Relaxed structures from a DFT study of an O vacancy near the interface of amorphous Al2O3 on amorphous SiO2

They can include metastable forms and reference structures, such as a clean host or a free molecule. Learned potentials proposed many of the starting structures, and made any amorphous part.

A periodic cell (Al52O147Si35), relaxed in r2SCAN:
234
Lattice="11 0 0 0 11 0 0 0 24.3453" pbc="T T T"
O 7.176 1.476 0.009
Al 2.632 2.863 0.032
Al 1.992 9.15 0.002
Al 5.491 1.015 0.15
O 1.064 2.076 0.163
Si 7.079 7.542 0.265
O 3.914 8.964 0.279
O 4.298 2.272 0.416
Si 8.827 5.269 0.357
O 3.092 6.132 0.354
Al 5.929 4.928 0.584
Al 10.608 2.97 0.659
O 2.322 10.784 0.729
Al 0.596 0.495 0.909
O 9.793 1.429 0.951
O 7.6 4.417 1.076
O 6.033 6.638 1.174
Al 9.861 7.794 1.242
O 8.112 8.381 1.248
O 1.793 8.273 1.583
Al 3.75 10.205 1.632
O 2.675 3.542 1.693
O 9.442 6.084 1.652
O 5.145 0.273 1.759
Al 2.396 6.603 1.859
Al 4.238 2.942 2.142
O 5.402 4.216 2.091
Al 8.513 1.278 2.186
O 10.946 3.647 2.259
O 0.538 0 2.643
O 10.499 8.547 2.636
O 7.535 10.887 2.646
O 1.194 5.659 2.763
O 7.104 2.324 2.922
Al 7.092 4.177 2.925
Al 10.356 5.21 2.898
Al 5.422 6.902 2.896
O 5.842 8.565 2.934
Al 7.458 9.161 2.856
Al 1.202 9.349 2.937
Al 1.591 3.805 3.035
O 3.668 6.638 3.202
O 3.058 9.969 3.216
Al 5.991 0.897 3.267
O 9.577 1.605 3.525
O 4.44 2.057 3.648
O 8.758 4.254 3.703
O 1.616 2.18 3.892
O 6.419 5.722 3.854
Al 0.192 1.179 3.999
O 8.4 8.535 4.185
O 2.764 4.199 4.344
O 10.082 6.249 4.255
Al 10.185 8.003 4.383
O 0.93 8.686 4.571
Al 3.878 10.405 4.72
O 5.598 10.946 4.721
Al 3.11 5.839 4.757
Al 8.894 2.579 4.865
Al 3.117 2.435 4.956
Al 9.022 5.228 5.327
O 0.006 0.148 5.513
O 10.551 2.863 5.489
O 2.865 0.6 5.564
O 8.229 1.096 5.611
O 3.526 8.89 5.613
Al 6.213 6.025 5.678
O 4.493 5.634 5.8
Al 7.938 8.225 5.907
O 8.052 3.757 5.975
Al 1.859 8.374 5.992
O 7.926 6.387 6.051
O 2.034 6.615 6.058
O 6.071 7.786 6.072
O 9.864 8.056 6.182
Al 6.625 0.248 6.309
Al 9.368 10.947 6.269
O 7.974 9.889 6.511
Al 1.466 0.193 6.559
O 10.24 5.325 6.64
O 3.452 3.037 6.651
Al 4.75 8.632 6.831
Al 10.853 3.739 6.938
O 6.194 1.74 7.075
Al 6.818 3.322 7.17
O 5.578 10.096 7.217
Al 4.45 4.491 7.263
O 1.602 9.568 7.362
O 1.4 4.156 7.64
Al 9.864 6.845 7.563
Al 1.824 5.851 7.716
O 1.291 1.462 7.753
O 9.836 0.077 8.001
Al 2.519 2.843 8.263
O 10 2.997 8.338
O 3.494 5.77 8.289
O 0.503 6.879 8.386
O 8.887 8.174 8.505
O 3.985 8.75 8.466
Al 10.756 1.444 8.688
O 8.794 5.751 8.737
Al 5.693 9.637 8.944
O 4.143 3.542 9.04
O 7.316 3.451 8.954
Al 2.436 9.398 9.001
Al 8.888 9.864 8.989
Al 8.944 4.08 9.319
O 7.278 10.433 9.289
Al 7.85 7.099 9.412
O 6.26 7.927 9.585
O 5.016 0.071 9.75
Al 5.769 3.619 9.82
O 1.8 2.687 9.948
O 2.427 10.831 10.021
Al 3.659 5.297 10.121
O 1.733 5.407 10.213
Al 0.681 6.843 10.174
O 1.879 8.195 10.269
O 10.912 0.954 10.354
O 5.537 5.245 10.41
Al 6.645 0.629 10.51
O 9.553 9.84 10.611
Al 1.666 1.206 10.936
O 9.803 4.089 10.856
O 8.297 1.149 10.972
O 5.92 2.362 11.084
O 7.782 6.684 11.112
O 3.98 6.867 11.074
O 10.323 7.185 11.145
Si 9.634 0.301 11.243
Al 5.851 6.934 11.165
Al 4.044 10.759 11.159
Al 1.465 3.923 11.305
Si 2.893 7.948 11.605
O 3.274 4.08 11.7
O 3.628 9.286 11.946
O 5.812 10.871 11.957
O 3.152 0.972 12.102
Si 9.064 7.005 12.119
O 7.6 3.937 12.195
O 0.961 2.284 12.284
Si 9.186 4.216 12.36
Si 6.439 2.927 12.577
O 0.863 4.872 12.661
O 1.951 7.305 12.73
O 6.029 7.728 12.748
O 10.159 0.49 12.767
O 9.268 5.681 13.023
O 8.601 8.194 13.112
Si 10.759 1.901 13.344
O 5.314 3.841 13.298
Si 3.704 3.99 13.282
O 9.702 3.093 13.374
Si 6.116 0.203 13.512
O 6.857 1.662 13.504
Si 1.629 5.932 13.568
Si 3.281 1.081 13.744
Si 7.099 8.359 13.769
O 3.076 5.284 14.034
O 3.154 2.66 14.061
O 6.931 9.968 14.111
O 4.684 0.448 14.227
O 2.143 0.184 14.439
O 0.704 6.378 14.795
O 0.128 1.674 14.894
O 7.054 7.668 15.239
Si 1.076 0.576 15.595
O 0.27 10.293 16.1
Si 0.039 6.453 16.243
O 9.871 5.352 16.496
O 10.389 7.916 16.5
O 1.866 1.22 16.826
Si 6.905 7.769 16.84
O 1.211 6.205 17.317
O 5.446 7.219 17.273
O 7.136 9.346 17.3
Si 10.736 9.298 17.253
O 7.848 6.653 17.548
O 8.155 1.132 17.625
O 1.831 3.657 17.69
Si 8.9 5.463 17.799
O 3.243 8.263 17.917
O 8.277 3.949 18.047
O 9.493 9.944 18.031
Si 1.986 2.125 18.134
Si 8.001 10.518 18.072
Si 1.932 5.154 18.285
O 3.479 5.633 18.341
Si 4.263 7.066 18.331
O 0.788 9.038 18.433
Si 8.101 2.44 18.65
O 3.438 1.893 18.821
O 9.797 6.047 19.035
Si 2.269 8.954 18.998
O 0.894 1.613 19.246
O 2.786 10.426 19.335
O 6.668 2.225 19.408
O 7.372 10.659 19.569
O 1.14 5.097 19.711
O 9.203 2.264 19.86
O 4.746 7.273 19.879
Si 3.482 0.728 19.95
O 4.97 0.38 20.336
Si 6.493 0.843 20.259
Si 10.713 5.612 20.301
O 2.325 8.037 20.333
Si 0.978 1.36 20.86
O 9.714 4.573 21.035
Si 3.681 7.546 21.091
O 2.562 1.219 21.219
Si 9.7 3.002 21.227
O 0.21 0.06 21.433
O 0.078 6.618 21.485
O 0.23 2.591 21.575
O 6.886 1.073 21.785
O 3.415 6.256 21.989
O 4.297 8.75 21.977
O 10.097 8.862 22.095
O 8.774 2.622 22.496
Si 0.121 7.717 22.636
Si 10.362 10.349 22.612
O 8.954 0.037 22.938
Si 7.966 1.299 22.939
O 1.607 8.286 22.92
O 2.616 4.044 23.159
Si 3.522 5.36 23.33
Si 4.911 9.277 23.345
O 5.072 10.849 23.333
O 5.091 4.919 23.48
O 6.331 8.515 23.615
O 7.957 6.379 23.855
O 9.925 4.302 24.124
O 10.544 7.311 24.096
O 0.162 10.235 24.059

A periodic cell (Al52O147Si35, charge -1, net moment 1 μB), relaxed in r2SCAN:
234
Lattice="11 0 0 0 11 0 0 0 24.3453" pbc="T T T"
Al 5.353 1.045 0.028
Al 2.45 2.876 0.037
Al 1.965 9.166 0.039
Si 7.012 7.458 0.203
O 3.867 8.914 0.177
O 0.921 2.021 0.258
O 4.07 2.199 0.309
O 2.977 6.126 0.331
Si 8.768 5.198 0.355
Al 5.834 4.854 0.575
Al 10.473 2.869 0.863
O 2.36 10.71 0.898
Al 0.673 0.466 1.134
O 7.524 4.396 1.06
O 5.954 6.588 1.124
Al 9.814 7.781 1.197
O 8.038 8.332 1.178
O 9.703 1.399 1.386
O 9.442 6.06 1.59
O 1.75 8.237 1.588
O 5.108 0.349 1.684
O 2.57 3.482 1.727
Al 3.946 9.973 1.695
Al 2.294 6.554 1.855
O 5.344 3.997 1.995
Al 4.127 2.791 2.068
O 10.864 3.556 2.436
O 5.579 8.763 2.454
O 10.448 8.59 2.579
Al 8.534 1.235 2.658
O 1.105 5.593 2.724
Al 7.312 9.141 2.716
O 7.453 10.86 2.704
O 0.52 0.03 2.856
Al 7.067 4.111 2.885
Al 10.255 5.183 2.917
Al 5.329 7.008 2.865
Al 1.215 9.356 2.948
O 7.085 2.284 2.984
Al 1.54 3.794 3.112
Al 5.924 0.91 3.212
O 3.582 6.598 3.156
O 3.061 9.882 3.23
O 4.377 1.98 3.633
O 8.69 4.39 3.639
O 6.332 5.63 3.637
O 1.598 2.162 3.985
O 8.255 8.435 4.032
O 9.325 1.257 4.21
Al 0.133 1.228 4.298
O 10.094 6.287 4.257
Al 10.14 8.018 4.279
O 2.772 4.19 4.387
O 0.931 8.569 4.533
O 5.566 10.845 4.643
Al 3.845 10.388 4.689
Al 3.246 5.804 4.769
Al 3.114 2.417 4.968
Al 8.998 5.194 5.262
Al 6.139 6.365 5.288
O 2.959 0.587 5.618
O 10.654 2.831 5.551
O 3.593 8.894 5.63
O 0.197 10.946 5.622
Al 8.918 2.179 5.716
O 4.657 5.538 5.817
O 7.852 6.407 5.843
Al 7.904 8.261 5.793
Al 1.923 8.34 5.928
Al 6.59 0.055 6.128
O 2.164 6.602 6.06
O 8.022 10.031 6.148
O 7.014 1.724 6.173
O 8.281 3.793 6.19
O 9.789 8.26 6.157
O 6.146 7.915 6.296
Al 1.607 0.147 6.648
O 10.275 5.407 6.58
Al 9.722 10.403 6.581
O 3.497 2.954 6.686
Al 4.756 8.736 6.911
Al 10.884 3.811 6.962
O 9.367 1.12 7.058
Al 6.857 3.278 7.104
Al 4.526 4.393 7.27
O 5.604 10.237 7.288
O 1.737 9.479 7.354
O 1.469 4.183 7.596
Al 9.863 6.841 7.555
Al 1.904 5.862 7.706
O 1.29 1.409 7.804
Al 2.473 2.818 8.264
O 3.579 5.753 8.271
O 10.262 10.348 8.298
Al 10.533 1.269 8.445
O 10.159 3.081 8.426
O 0.515 6.869 8.358
O 8.846 8.073 8.537
O 4.063 8.836 8.548
O 8.702 5.646 8.647
O 7.334 3.22 8.924
Al 2.454 9.395 9.016
Al 5.778 9.654 9.012
O 4.146 3.525 9.082
Al 8.944 3.998 9.291
Al 7.76 6.961 9.338
Al 9.011 9.645 9.309
O 7.397 10.373 9.382
O 6.257 7.911 9.579
O 5.111 0.148 9.749
Al 5.801 3.574 9.797
O 1.86 2.722 9.964
O 2.453 10.86 9.99
Al 3.711 5.254 10.079
Al 0.708 6.826 10.144
O 1.777 5.41 10.173
O 1.908 8.174 10.249
O 10.834 0.991 10.273
O 5.623 5.231 10.343
Al 6.707 0.639 10.573
Al 1.59 1.228 10.851
O 9.684 4.131 10.872
O 9.535 9.83 10.943
O 4.012 6.817 11.047
O 8.309 1.197 11.053
O 5.94 2.394 11.14
O 7.802 6.68 11.072
Al 5.867 6.92 11.138
O 10.344 7.204 11.097
Al 4.044 10.817 11.113
Si 9.665 0.375 11.313
Al 1.519 3.942 11.291
Si 2.953 7.934 11.56
O 3.311 4.11 11.723
O 3.71 9.277 11.817
O 5.805 10.895 11.973
O 3.092 0.942 12.107
Si 9.078 7.038 12.072
O 0.963 2.357 12.239
O 7.558 3.996 12.347
Si 9.146 4.273 12.386
Si 6.419 2.944 12.646
O 0.887 4.943 12.608
O 2.035 7.347 12.733
O 6.016 7.739 12.691
O 10.222 0.602 12.818
O 9.29 5.747 13.015
O 8.586 8.214 13.071
Si 3.684 3.994 13.313
Si 10.806 2.023 13.357
O 9.729 3.19 13.406
O 5.286 3.836 13.383
Si 6.089 0.203 13.532
Si 1.64 5.98 13.549
O 6.829 1.661 13.561
Si 3.242 1.07 13.74
Si 7.085 8.355 13.716
O 3.115 2.652 14.057
O 3.044 5.281 14.073
O 6.897 9.95 14.108
O 4.646 0.435 14.229
O 2.117 0.198 14.494
O 0.69 6.472 14.745
O 0.209 1.835 14.906
O 7.004 7.589 15.144
Si 1.054 0.667 15.624
O 0.141 10.444 16.105
Si 0.015 6.532 16.191
O 9.821 5.447 16.388
O 10.424 8.008 16.506
Si 6.869 7.782 16.735
O 1.838 1.259 16.889
O 7.168 9.375 17.046
O 5.406 7.296 17.227
O 1.165 6.224 17.265
Si 10.711 9.403 17.265
O 7.801 6.694 17.489
O 8.163 1.165 17.551
Si 8.849 5.492 17.694
O 1.713 3.688 17.808
O 8.187 3.988 17.877
O 3.223 8.344 17.911
Si 7.935 10.535 17.919
O 9.426 9.953 18.061
Si 1.927 2.151 18.213
O 3.44 5.676 18.235
Si 1.885 5.223 18.283
Si 4.222 7.112 18.285
O 0.82 9.248 18.413
Si 8.111 2.496 18.554
O 3.393 1.959 18.88
O 9.746 6.02 18.945
Si 2.283 9.052 19.018
O 0.867 1.571 19.321
O 7.057 10.597 19.273
O 6.746 2.232 19.413
O 2.898 10.465 19.459
O 9.293 2.488 19.681
O 1.143 5.32 19.731
O 4.684 7.23 19.844
Si 3.468 0.841 20.058
Si 6.504 0.812 20.186
Si 10.674 5.793 20.257
O 2.279 8.055 20.291
O 4.96 0.658 20.532
Si 0.926 1.391 20.95
Si 9.635 3.15 21.138
O 9.81 4.726 21.09
Si 3.618 7.524 21.056
O 2.52 1.343 21.295
O 10.865 6.99 21.295
O 0.289 0.059 21.589
O 7.256 0.665 21.579
O 0.079 2.586 21.609
O 4.26 8.74 21.893
O 3.313 6.259 21.978
O 8.452 2.857 22.191
O 9.878 9.098 22.326
Si 10.973 7.903 22.614
Si 7.911 1.458 22.807
Si 10.366 10.54 22.825
O 1.474 8.448 22.884
O 9.198 0.566 23.192
O 2.449 4.06 23.159
Si 3.407 5.346 23.323
Si 4.888 9.226 23.271
O 5.098 10.788 23.26
O 4.966 4.882 23.472
O 6.283 8.412 23.516
O 7.926 6.306 23.814
O 6.916 1.715 24.033
O 10.489 7.303 24.034
O 9.827 4.131 24.2
O 0.147 10.275 24.254

A periodic cell (Al52O147Si35, charge -1, net moment 1 μB), relaxed in r2SCAN:
234
Lattice="11 0 0 0 11 0 0 0 24.3453" pbc="T T T"
Al 2.164 9.018 0.012
O 4.164 2.373 0.076
Al 2.489 2.902 0.06
O 0.909 2.087 0.153
Si 7.056 7.519 0.261
O 3.995 9.146 0.259
Si 8.797 5.298 0.422
O 3.161 6.248 0.411
Al 5.833 4.865 0.593
O 2.143 10.715 0.643
Al 10.501 2.97 0.786
Al 0.433 0.487 0.877
O 7.537 4.502 1.102
O 9.686 1.467 1.215
O 5.992 6.616 1.153
Al 9.846 7.837 1.174
O 8.089 8.429 1.191
Al 3.689 10.472 1.536
O 1.863 8.235 1.578
O 4.922 0.729 1.683
O 9.48 6.144 1.664
O 2.65 3.164 1.837
Al 2.402 6.573 1.927
O 5.323 4.044 2.032
Al 4.309 2.593 2.09
O 10.884 3.579 2.399
O 10.555 8.575 2.543
O 0.494 0.022 2.635
Al 8.542 1.363 2.552
O 1.211 5.549 2.679
O 5.849 8.593 2.847
Al 7.441 9.24 2.774
Al 1.235 9.37 2.843
O 7.474 10.98 2.785
O 7.149 2.447 2.921
Al 7.079 4.253 2.942
Al 5.392 6.942 2.871
Al 10.306 5.205 2.967
Al 1.564 3.726 3.114
O 3.018 10.088 3.104
O 3.656 6.645 3.267
O 8.692 4.542 3.652
Al 6.17 1.207 3.807
O 4.5 2.096 3.847
O 6.289 5.732 3.825
O 8.474 8.485 3.992
Al 0.176 1.042 4.069
O 9.478 1.475 4.052
O 1.5 2.167 4.149
Al 10.274 7.993 4.26
O 2.721 4.181 4.415
O 10.325 6.246 4.391
O 1.04 8.604 4.44
Al 3.821 10.409 4.617
O 5.521 10.726 4.654
Al 3.184 5.784 4.811
Al 3.113 2.461 5.051
O 7.11 1.464 5.387
Al 9.162 5.094 5.375
O 3.566 8.905 5.542
O 0.21 10.945 5.512
O 2.981 0.603 5.618
Al 8.786 2.3 5.59
O 10.273 3.472 5.582
Al 7.857 8.21 5.624
Al 6.264 6.044 5.674
O 8.038 6.472 5.796
O 4.552 5.521 5.862
O 6.069 7.857 5.927
Al 1.918 8.381 5.908
O 2.111 6.636 6.086
O 10.022 8.413 6.122
Al 6.63 10.938 6.061
O 7.949 3.836 6.182
O 8.038 9.904 6.162
Al 9.723 10.41 6.474
Al 1.591 0.199 6.594
O 3.454 3.008 6.764
Al 4.776 8.685 6.777
O 9.369 1.169 6.862
O 10.102 5.566 6.96
Al 10.729 3.953 7.184
O 1.708 9.537 7.316
O 5.679 10.121 7.254
Al 4.478 4.455 7.392
Al 10.101 7.211 7.453
Al 7.022 4.257 7.615
O 1.191 1.452 7.741
O 1.373 4.246 7.67
Al 1.898 5.912 7.748
O 10.12 10.354 8.228
Al 2.382 2.859 8.301
Al 10.445 1.237 8.384
O 3.532 5.776 8.355
O 0.633 7.058 8.395
O 4.034 8.783 8.423
O 10.012 3.011 8.513
O 8.871 7.896 8.575
O 8.136 5.205 8.781
Al 2.454 9.379 8.97
Al 5.732 9.569 8.985
O 7.209 2.966 9.061
O 3.961 3.512 9.18
Al 7.649 6.808 9.279
Al 8.94 9.559 9.275
O 7.35 10.296 9.349
Al 8.783 3.702 9.567
O 6.205 7.846 9.575
O 5.073 0.09 9.69
Al 5.646 3.483 9.799
O 2.439 10.853 9.941
O 1.704 2.725 9.972
O 10.807 0.913 10.23
Al 3.637 5.227 10.166
O 1.702 5.423 10.23
Al 0.717 6.883 10.2
O 1.925 8.218 10.292
O 5.532 5.144 10.441
Al 6.671 0.63 10.487
Al 1.54 1.205 10.83
O 8.295 1.197 10.931
O 9.478 9.784 10.9
O 9.742 4.059 10.981
O 7.781 6.668 11.051
O 3.991 6.817 11.094
O 10.324 7.172 11.134
Al 4.026 10.811 11.079
O 5.819 2.328 11.172
Al 5.848 6.852 11.186
Si 9.619 0.334 11.256
Al 1.395 3.929 11.323
Si 2.953 7.951 11.602
O 3.211 4.086 11.752
O 3.708 9.297 11.86
O 5.819 10.856 11.914
O 3.061 0.954 12.044
Si 9.031 7.016 12.078
O 0.882 2.303 12.257
O 7.543 3.909 12.289
Si 9.119 4.236 12.469
Si 6.359 2.906 12.632
O 0.831 4.92 12.68
O 2.012 7.331 12.745
O 10.103 0.574 12.784
O 6.016 7.632 12.776
O 9.205 5.728 13.047
O 8.558 8.191 13.091
Si 3.639 3.964 13.324
Si 10.726 1.961 13.371
O 5.248 3.819 13.377
Si 6.061 0.168 13.481
O 6.796 1.628 13.543
O 9.677 3.158 13.505
Si 1.627 5.965 13.575
Si 3.201 1.039 13.681
Si 7.072 8.324 13.774
O 3.076 2.61 14.051
O 3.026 5.257 14.095
O 6.851 9.927 14.102
O 4.603 0.396 14.152
O 2.065 0.131 14.38
O 0.71 6.484 14.782
O 0.143 1.721 14.907
O 7.049 7.673 15.268
Si 1.068 0.588 15.573
O 0.198 10.378 16.146
Si 0.07 6.498 16.239
O 9.873 5.424 16.441
O 10.452 7.959 16.563
O 1.958 1.225 16.744
Si 6.91 7.789 16.87
O 1.234 6.148 17.29
O 5.472 7.189 17.325
O 7.127 9.373 17.326
Si 10.739 9.356 17.307
O 8.239 1.136 17.582
O 7.893 6.713 17.578
O 1.661 3.597 17.758
Si 8.929 5.495 17.761
O 8.29 3.985 17.915
O 3.172 8.069 17.862
Si 1.91 2.053 18.111
O 9.474 9.914 18.12
Si 8.003 10.552 18.092
Si 1.924 5.103 18.287
O 3.505 5.494 18.297
Si 4.253 6.951 18.329
O 0.842 9.162 18.45
Si 8.113 2.492 18.544
O 3.327 1.935 18.889
Si 2.343 8.945 18.921
O 9.832 5.993 19.022
O 3.089 10.355 19.041
O 0.813 1.33 19.1
O 6.611 2.3 19.154
O 7.323 10.783 19.56
O 1.203 5.184 19.741
O 9.163 2.394 19.804
Si 3.462 0.662 19.887
O 4.684 7.201 19.888
Si 6.449 1.028 20.16
Si 10.758 5.664 20.317
O 2.35 8.166 20.336
O 4.952 0.531 20.38
Si 0.858 1.196 20.74
O 2.404 0.85 21.119
O 9.818 4.615 21.116
Si 3.661 7.591 21.106
Si 9.815 3.027 21.166
O 0.383 2.63 21.285
O 10.854 0.145 21.419
O 0.09 6.767 21.414
O 6.874 1.552 21.597
O 4.312 8.806 21.963
O 3.324 6.351 22.051
O 9.933 8.883 22.103
O 9.067 2.501 22.492
Si 0.068 7.833 22.608
Si 10.035 10.396 22.617
Si 7.886 1.449 22.831
O 8.544 10.977 22.814
O 1.53 8.484 22.878
O 2.412 4.218 23.315
Si 5.006 9.339 23.298
O 5.308 10.884 23.266
Si 3.465 5.427 23.381
O 5.024 4.953 23.455
O 6.327 8.444 23.554
O 7.996 6.409 23.862
O 10.587 7.336 24.064
O 10.745 10.373 24.069
O 7.071 1.806 24.168
O 9.866 4.287 24.213
Al 5.449 1.222 24.322

A periodic cell (Al52O147Si35, charge +1, net moment 1 μB), relaxed in r2SCAN:
234
Lattice="11 0 0 0 11 0 0 0 24.3453" pbc="T T T"
Al 2.541 2.86 0.028
Al 2.141 8.989 0.017
Al 5.468 1.083 0.085
O 0.987 2.04 0.156
Si 7.095 7.565 0.228
O 3.991 8.977 0.255
O 4.198 2.253 0.372
Si 8.84 5.316 0.37
O 3.17 6.133 0.399
Al 5.92 4.943 0.555
Al 10.556 2.958 0.703
O 2.249 10.67 0.69
Al 0.547 0.443 0.87
O 9.727 1.45 1.087
O 7.596 4.47 1.075
O 6.03 6.67 1.135
Al 9.882 7.873 1.206
O 8.114 8.432 1.211
O 1.871 8.204 1.613
Al 3.766 10.244 1.581
O 5.142 0.338 1.72
O 2.592 3.437 1.736
O 9.442 6.162 1.655
Al 2.46 6.547 1.913
O 5.396 4.149 2.033
Al 4.193 2.912 2.105
Al 8.509 1.306 2.331
O 10.904 3.617 2.318
O 0.567 0.025 2.643
O 10.552 8.614 2.605
O 1.223 5.601 2.702
O 7.497 10.93 2.716
Al 10.391 5.258 2.84
Al 7.458 9.183 2.812
Al 7.07 4.251 2.892
Al 5.441 6.965 2.867
O 5.826 8.633 2.893
Al 1.259 9.348 2.901
O 7.141 2.372 3.105
Al 1.56 3.808 3.094
O 3.073 9.976 3.165
Al 5.933 0.921 3.272
O 3.724 6.608 3.271
O 4.388 2.024 3.624
O 8.733 4.401 3.648
O 6.43 5.77 3.738
O 9.496 1.58 3.77
Al 0.166 1.11 3.975
O 1.457 2.265 4.11
O 8.419 8.488 4.088
O 10.307 6.334 4.215
O 2.829 4.178 4.343
Al 10.224 8.092 4.356
O 0.982 8.754 4.579
Al 3.84 10.336 4.701
O 5.53 10.922 4.711
Al 8.711 2.868 4.766
Al 3.323 5.754 4.848
Al 3.1 2.408 4.975
Al 9.392 5.327 5.318
O 10.201 3.612 5.439
O 2.832 0.54 5.532
O 10.943 0.28 5.575
Al 6.503 5.763 5.563
O 3.604 8.819 5.598
O 7.343 3.968 5.734
Al 7.963 8.25 5.816
O 4.742 5.379 5.859
O 8.135 6.389 5.936
Al 1.926 8.344 5.977
O 2.212 6.593 6.102
O 6.158 7.596 6.057
O 7.947 10.131 6.132
O 8.457 1.763 6.198
O 9.856 8.206 6.164
Al 6.379 0.043 6.32
Al 9.31 0.224 6.355
Al 1.444 0.167 6.559
O 3.451 2.96 6.667
O 10.431 5.577 6.775
Al 4.779 8.371 6.839
Al 10.877 3.925 7.007
O 6.011 1.535 7.064
Al 7.162 2.782 7.067
O 5.645 9.807 7.244
O 1.627 9.551 7.336
Al 4.414 4.379 7.351
O 1.465 4.171 7.635
Al 9.923 7.039 7.6
O 1.266 1.456 7.732
Al 1.855 5.887 7.798
O 9.798 0.114 8.073
Al 2.494 2.788 8.27
O 10.048 3.062 8.324
O 3.546 5.73 8.312
O 0.58 7.036 8.434
O 3.951 8.626 8.45
O 8.846 8.243 8.496
Al 10.777 1.489 8.74
O 8.79 5.781 8.734
O 7.402 3.332 8.813
O 4.107 3.458 9.044
Al 2.437 9.35 8.998
Al 5.675 9.517 8.986
Al 8.908 9.898 9.092
Al 8.956 4.116 9.318
O 7.262 10.392 9.27
Al 7.853 7.108 9.421
O 6.246 7.87 9.61
Al 5.813 3.581 9.67
O 4.993 10.982 9.713
O 1.724 2.655 9.925
O 2.411 10.805 10.007
Al 3.68 5.244 10.151
O 1.722 5.399 10.157
Al 0.713 6.872 10.227
O 1.927 8.189 10.326
O 10.899 0.93 10.387
O 5.572 5.178 10.36
Al 6.627 0.594 10.483
O 9.556 9.813 10.699
O 9.841 4.083 10.842
O 8.289 1.106 10.954
Al 1.655 1.181 10.954
O 5.949 2.341 10.968
O 7.796 6.675 11.116
O 4.009 6.798 11.118
Al 4.033 10.731 11.146
Al 5.877 6.864 11.2
O 10.32 7.186 11.152
Si 9.629 0.293 11.299
Al 1.415 3.918 11.281
Si 2.946 7.917 11.641
O 3.237 4.054 11.656
O 5.792 10.874 11.927
O 3.694 9.252 11.953
O 3.136 0.94 12.089
O 7.619 3.911 12.097
Si 9.069 7.001 12.138
O 0.955 2.29 12.286
Si 9.193 4.207 12.345
Si 6.44 2.916 12.477
O 0.854 4.898 12.629
O 10.151 0.504 12.813
O 1.974 7.297 12.751
O 6.051 7.676 12.773
O 9.258 5.663 13.02
O 8.608 8.179 13.137
O 5.314 3.84 13.181
Si 3.703 3.964 13.236
O 6.835 1.667 13.435
Si 10.768 1.919 13.369
O 9.692 3.093 13.369
Si 6.109 0.201 13.484
Si 1.636 5.918 13.574
Si 3.275 1.054 13.739
Si 7.103 8.349 13.793
O 3.177 2.639 14.028
O 3.084 5.25 14.001
O 6.936 9.97 14.069
O 4.68 0.422 14.209
O 2.12 0.173 14.424
O 0.724 6.356 14.807
O 0.161 1.72 14.912
O 7.054 7.708 15.281
Si 1.079 0.585 15.604
O 0.216 10.346 16.119
Si 0.059 6.452 16.258
O 9.862 5.381 16.483
O 10.448 7.931 16.511
O 1.929 1.203 16.807
Si 6.902 7.781 16.888
O 1.213 6.152 17.334
O 5.458 7.167 17.295
Si 10.734 9.321 17.274
O 7.101 9.357 17.373
O 8.195 1.125 17.642
O 7.878 6.689 17.581
O 1.709 3.592 17.759
Si 8.909 5.473 17.799
O 3.195 8.114 17.873
O 8.283 3.959 18.007
O 9.473 9.902 18.076
Si 7.997 10.527 18.127
Si 1.936 2.058 18.16
Si 1.917 5.096 18.311
O 3.486 5.517 18.324
Si 4.251 6.963 18.319
O 0.817 9.107 18.435
Si 8.101 2.463 18.628
O 3.366 1.906 18.908
Si 2.309 8.92 18.944
O 9.81 6.001 19.052
O 0.84 1.402 19.197
O 2.982 10.351 19.174
O 6.63 2.269 19.311
O 7.367 10.734 19.625
O 1.169 5.119 19.758
Si 3.471 0.662 19.945
O 9.167 2.32 19.879
O 4.711 7.2 19.874
Si 6.47 0.948 20.25
Si 10.73 5.616 20.329
O 2.329 8.075 20.329
O 4.965 0.45 20.401
Si 0.902 1.239 20.826
O 9.759 4.585 21.121
Si 3.669 7.545 21.078
O 2.461 0.958 21.205
Si 9.771 3.002 21.23
O 0.333 2.614 21.436
O 10.968 0.107 21.496
O 0.084 6.678 21.467
O 6.852 1.369 21.746
O 4.307 8.758 21.948
O 3.377 6.3 22.038
O 9.979 8.845 22.132
O 8.985 2.524 22.568
Si 0.086 7.762 22.628
Si 10.14 10.344 22.662
Si 7.919 1.368 22.931
O 1.559 8.382 22.896
O 8.674 10.95 22.936
O 2.552 4.087 23.206
Si 3.518 5.362 23.34
Si 4.967 9.296 23.285
O 5.132 10.865 23.297
O 5.08 4.889 23.451
O 6.369 8.519 23.549
O 7.982 6.405 23.836
O 10.585 7.302 24.101
O 10.877 10.261 24.122
O 9.937 4.326 24.184
O 7.114 1.633 24.327
